Relaxed structures from a DFT study of the gas-phase oxidative addition Rh(acac)(cod) + NH3 → RhH(acac)(NH2)(cod); acac: acetylacetonate, cod: 1,5-cyclooctadiene

They can include metastable forms and fragments. Learned potentials proposed many of the starting structures.

A free molecule (13 C, 22 H, 1 N, 2 O and 1 Rh atoms, singlet), relaxed in ωB97X-D3(BJ):
39
pbc="F F F"
Rh -0.417 -0.711 0.027
C -3.619 2.2 -0.318
H -3.572 2.32 -1.411
H -4.443 1.503 -0.102
H -3.833 3.171 0.148
C -2.323 1.59 0.17
O -2.03 0.488 -0.389
C -1.588 2.267 1.157
H -2.005 3.205 1.523
C -0.363 1.848 1.722
C 0.276 2.716 2.787
H -0.295 3.63 2.993
H 0.37 2.128 3.713
H 1.295 2.984 2.466
O 0.276 0.801 1.43
C 0.77 -2.516 -0.205
H 0.14 -3.306 0.211
C 1.369 -1.664 0.717
H 1.146 -1.854 1.771
C 2.551 -0.757 0.45
H 2.584 -0.027 1.269
H 3.485 -1.345 0.509
C 2.488 0 -0.892
H 3.089 0.918 -0.807
H 2.955 -0.591 -1.694
C 1.082 0.383 -1.322
H 0.776 1.42 -1.153
C 0.282 -0.394 -2.12
H -0.603 0.074 -2.561
C 0.648 -1.761 -2.665
H -0.275 -2.219 -3.051
H 1.322 -1.644 -3.533
C 1.282 -2.71 -1.629
H 1.083 -3.749 -1.933
H 2.377 -2.603 -1.627
H -1.143 -1.755 -0.803
N -1.388 -1.563 1.564
H -2.369 -1.63 1.298
H -1.38 -0.847 2.29
